Relaxed surfaces of HfTi2C3 (P-3m1)

Miller indices refer to the conventional cell with roughly a = 3.1 Å, c = 7.7 Å. A slab's termination, or an adsorbate's site, needn't be the most stable one. Unless it was free, the lattice is the bulk crystal's, which may come from another functional.

A (01-12) slab (12 C, 4 Hf and 8 Ti atoms), relaxed in r2SCAN:
24
Lattice="3.1445 0 0 0 9.4032 0 0 0 21.7602" pbc="T T F"
C 1.572 1.655 7.472
C 1.572 7.75 7.545
Hf 0 9.387 7.536
C 1.572 4.727 7.606
Ti 0 3.209 7.658
Ti 0 6.248 7.716
C 0 3.216 9.742
Hf 1.572 1.571 9.762
Ti 1.572 4.753 9.802
C 0 6.286 9.797
Ti 1.572 7.82 9.797
C 0 9.343 9.764
C 1.572 1.516 12.018
Hf 0 3.161 11.999
C 1.572 4.792 11.996
Ti 0 6.315 11.963
C 1.572 7.849 11.964
Ti 0 9.382 11.958
Ti 1.572 7.888 14.044
Ti 1.572 1.523 14.102
C 0 0.005 14.155
Hf 1.572 4.749 14.224
C 0 6.385 14.215
C 0 3.077 14.288

A (01-12) slab with H added as an adsorbate (24 C, 1 H, 8 Hf and 16 Ti atoms), relaxed in r2SCAN with the first 24 atoms held:
49
Lattice="6.289 0 0 0 9.4032 0 0 0 21.7602" pbc="T T F"
C 1.572 1.655 6.222
C 4.717 1.655 6.222
C 1.572 7.75 6.295
C 4.717 7.75 6.295
Hf 0 9.387 6.286
Hf 3.145 9.387 6.286
Ti 0 3.209 6.408
Ti 3.145 3.209 6.408
C 1.572 4.727 6.356
C 4.717 4.727 6.356
Ti 0 6.248 6.466
Ti 3.145 6.248 6.466
Hf 1.572 1.571 8.512
Hf 4.717 1.571 8.512
C 0 3.216 8.492
C 3.145 3.216 8.492
C 0 6.286 8.547
C 3.145 6.286 8.547
Ti 1.572 7.82 8.547
Ti 4.717 7.82 8.547
C 0 9.343 8.514
C 3.145 9.343 8.514
Ti 1.572 4.753 8.552
Ti 4.717 4.753 8.552
Hf 3.145 3.165 10.743
Ti 0 6.317 10.708
Ti 3.145 6.325 10.7
C 1.574 7.85 10.713
C 4.715 7.85 10.713
Ti 0 9.376 10.703
Ti 3.145 9.371 10.691
C 1.571 1.518 10.776
C 4.718 1.518 10.776
Hf 0 3.158 10.76
C 1.568 4.79 10.759
C 4.721 4.79 10.759
Ti 1.611 1.489 12.829
Ti 4.678 1.489 12.829
Ti 1.566 7.892 12.789
Ti 4.723 7.892 12.789
C 3.145 0.007 12.897
C 0 9.398 12.902
C 3.145 3.077 13.035
Hf 1.595 4.789 12.958
Hf 4.694 4.789 12.958
C 0 6.391 12.966
C 3.145 6.394 12.968
C 0 3.082 13.082
H 0 2.884 14.182

A (01-12) slab with N added as an adsorbate (24 C, 8 Hf, 1 N and 16 Ti atoms), relaxed in r2SCAN with the first 24 atoms held:
49
Lattice="6.289 0 0 0 9.4032 0 0 0 21.7602" pbc="T T F"
C 1.572 1.655 6.222
C 4.717 1.655 6.222
C 1.572 7.75 6.295
C 4.717 7.75 6.295
Hf 0 9.387 6.286
Hf 3.145 9.387 6.286
Ti 0 3.209 6.408
Ti 3.145 3.209 6.408
C 1.572 4.727 6.356
C 4.717 4.727 6.356
Ti 0 6.248 6.466
Ti 3.145 6.248 6.466
Hf 1.572 1.571 8.512
Hf 4.717 1.571 8.512
C 0 3.216 8.492
C 3.145 3.216 8.492
C 0 6.286 8.547
C 3.145 6.286 8.547
Ti 1.572 7.82 8.547
Ti 4.717 7.82 8.547
C 0 9.343 8.514
C 3.145 9.343 8.514
Ti 1.572 4.753 8.552
Ti 4.717 4.753 8.552
Hf 3.145 3.171 10.749
C 1.577 4.794 10.747
C 4.712 4.794 10.747
Ti 0 6.307 10.72
Ti 3.145 6.307 10.699
C 1.578 7.853 10.707
C 4.711 7.853 10.707
Ti 0 9.378 10.698
Ti 3.145 9.36 10.678
C 1.569 1.515 10.775
C 4.72 1.515 10.775
Hf 0 3.166 10.762
Ti 1.645 1.463 12.829
Ti 4.644 1.463 12.829
Ti 1.563 7.888 12.785
Ti 4.726 7.888 12.785
C 0 0.008 12.917
C 3.145 0.019 12.873
C 0 6.445 12.898
C 3.145 3.069 13.019
Hf 1.599 4.81 12.999
Hf 4.69 4.81 12.999
C 3.145 6.405 13.015
C 0 3.039 13.084
N 0 3.708 14.177

A (01-12) slab with N added as an adsorbate (24 C, 8 Hf, 1 N and 16 Ti atoms), relaxed in r2SCAN with the first 24 atoms held:
49
Lattice="6.289 0 0 0 9.4032 0 0 0 21.7602" pbc="T T F"
C 1.572 1.655 6.222
C 4.717 1.655 6.222
C 1.572 7.75 6.295
C 4.717 7.75 6.295
Hf 0 9.387 6.286
Hf 3.145 9.387 6.286
Ti 0 3.209 6.408
Ti 3.145 3.209 6.408
C 1.572 4.727 6.356
C 4.717 4.727 6.356
Ti 0 6.248 6.466
Ti 3.145 6.248 6.466
Hf 1.572 1.571 8.512
Hf 4.717 1.571 8.512
C 0 3.216 8.492
C 3.145 3.216 8.492
C 0 6.286 8.547
C 3.145 6.286 8.547
Ti 1.572 7.82 8.547
Ti 4.717 7.82 8.547
C 0 9.343 8.514
C 3.145 9.343 8.514
Ti 1.572 4.753 8.552
Ti 4.717 4.753 8.552
Hf 3.145 3.169 10.749
C 1.564 4.785 10.749
C 4.725 4.785 10.749
Ti 0 6.298 10.714
Ti 3.145 6.312 10.739
C 1.57 7.851 10.721
C 4.719 7.851 10.721
Ti 0 9.393 10.687
Ti 3.145 9.383 10.704
C 1.57 1.51 10.768
C 4.719 1.51 10.768
Hf 0 3.167 10.751
Ti 1.504 7.921 12.784
Ti 4.785 7.921 12.784
Ti 1.586 1.518 12.85
Ti 4.703 1.518 12.85
C 0 6.371 12.942
C 3.145 6.401 12.88
C 0 9.376 12.868
C 3.145 9.389 12.919
C 3.145 3.003 12.998
Hf 1.55 4.688 13.013
Hf 4.739 4.688 13.013
C 0 3.05 13.08
N 3.145 5.91 14.077

A (01-12) slab (24 C, 8 Hf and 16 Ti atoms), relaxed in HSE06+D4 with the first 24 atoms held:
48
Lattice="6.289 0 0 0 9.4032 0 0 0 21.7602" pbc="T T F"
C 1.572 1.655 6.222
C 4.717 1.655 6.222
C 1.572 7.75 6.295
C 4.717 7.75 6.295
Hf 0 9.387 6.286
Hf 3.145 9.387 6.286
Ti 0 3.209 6.408
Ti 3.145 3.209 6.408
C 1.572 4.727 6.356
C 4.717 4.727 6.356
Ti 0 6.248 6.466
Ti 3.145 6.248 6.466
Hf 1.572 1.571 8.512
Hf 4.717 1.571 8.512
C 0 3.216 8.492
C 3.145 3.216 8.492
C 0 6.286 8.547
C 3.145 6.286 8.547
Ti 1.572 7.82 8.547
Ti 4.717 7.82 8.547
C 0 9.343 8.514
C 3.145 9.343 8.514
Ti 1.572 4.753 8.552
Ti 4.717 4.753 8.552
C 1.572 1.508 10.75
C 4.717 1.508 10.75
Hf 0 3.161 10.727
Hf 3.145 3.161 10.727
C 1.572 4.799 10.713
C 4.717 4.799 10.713
Ti 0 6.314 10.685
Ti 3.145 6.314 10.685
C 1.572 7.848 10.682
C 4.717 7.848 10.682
Ti 0 9.381 10.681
Ti 3.145 9.381 10.681
Ti 1.572 7.887 12.742
Ti 4.717 7.887 12.742
C 0 0 12.846
C 3.145 0 12.846
Ti 1.572 1.518 12.809
Ti 4.717 1.518 12.809
Hf 1.572 4.75 12.936
Hf 4.717 4.75 12.936
C 0 6.393 12.903
C 3.145 6.393 12.903
C 0 3.067 12.997
C 3.145 3.067 12.997

A (01-12) slab with H added as an adsorbate (24 C, 1 H, 8 Hf and 16 Ti atoms), relaxed in HSE06+D4 with the first 24 atoms held:
49
Lattice="6.289 0 0 0 9.4032 0 0 0 21.7602" pbc="T T F"
C 1.572 1.655 6.222
C 4.717 1.655 6.222
C 1.572 7.75 6.295
C 4.717 7.75 6.295
Hf 0 9.387 6.286
Hf 3.145 9.387 6.286
Ti 0 3.209 6.408
Ti 3.145 3.209 6.408
C 1.572 4.727 6.356
C 4.717 4.727 6.356
Ti 0 6.248 6.466
Ti 3.145 6.248 6.466
Hf 1.572 1.571 8.512
Hf 4.717 1.571 8.512
C 0 3.216 8.492
C 3.145 3.216 8.492
C 0 6.286 8.547
C 3.145 6.286 8.547
Ti 1.572 7.82 8.547
Ti 4.717 7.82 8.547
C 0 9.343 8.514
C 3.145 9.343 8.514
Ti 1.572 4.753 8.552
Ti 4.717 4.753 8.552
Hf 0 3.156 10.742
Hf 3.145 3.164 10.722
C 1.568 4.796 10.725
C 4.721 4.796 10.725
Ti 0 6.316 10.678
Ti 3.145 6.324 10.671
C 1.574 7.849 10.681
C 4.715 7.849 10.681
Ti 0 9.375 10.676
Ti 3.145 9.369 10.662
C 1.571 1.51 10.758
C 4.718 1.51 10.758
Ti 1.564 7.89 12.736
Ti 4.725 7.89 12.736
C 3.145 0.005 12.844
Ti 1.614 1.482 12.787
Ti 4.675 1.482 12.787
C 0 9.391 12.849
Hf 1.595 4.792 12.919
Hf 4.694 4.792 12.919
C 0 6.4 12.91
C 3.145 6.401 12.911
C 0 3.069 13.043
C 3.145 3.065 12.999
H 0 2.901 14.147

A (01-12) slab with N added as an adsorbate (24 C, 8 Hf, 1 N and 16 Ti atoms), relaxed in HSE06+D4 with the first 24 atoms held:
49
Lattice="6.289 0 0 0 9.4032 0 0 0 21.7602" pbc="T T F"
C 1.572 1.655 6.222
C 4.717 1.655 6.222
C 1.572 7.75 6.295
C 4.717 7.75 6.295
Hf 0 9.387 6.286
Hf 3.145 9.387 6.286
Ti 0 3.209 6.408
Ti 3.145 3.209 6.408
C 1.572 4.727 6.356
C 4.717 4.727 6.356
Ti 0 6.248 6.466
Ti 3.145 6.248 6.466
Hf 1.572 1.571 8.512
Hf 4.717 1.571 8.512
C 0 3.216 8.492
C 3.145 3.216 8.492
C 0 6.286 8.547
C 3.145 6.286 8.547
Ti 1.572 7.82 8.547
Ti 4.717 7.82 8.547
C 0 9.343 8.514
C 3.145 9.343 8.514
Ti 1.572 4.753 8.552
Ti 4.717 4.753 8.552
Ti 3.145 9.357 10.65
Hf 0 3.162 10.744
Hf 3.145 3.171 10.726
C 1.578 4.8 10.714
C 4.712 4.8 10.714
Ti 0 6.306 10.69
Ti 3.145 6.306 10.669
C 1.577 7.853 10.677
C 4.712 7.853 10.677
Ti 0 9.376 10.671
C 1.57 1.506 10.757
C 4.72 1.506 10.757
Ti 1.559 7.886 12.734
Ti 4.73 7.886 12.734
C 3.145 0.02 12.814
Ti 1.654 1.452 12.784
Ti 4.635 1.452 12.784
C 0 6.451 12.846
C 0 0.006 12.865
C 0 3.054 13.041
C 3.145 3.054 12.98
Hf 1.603 4.816 12.954
Hf 4.686 4.816 12.954
C 3.145 6.417 12.955
N 0 3.693 14.134
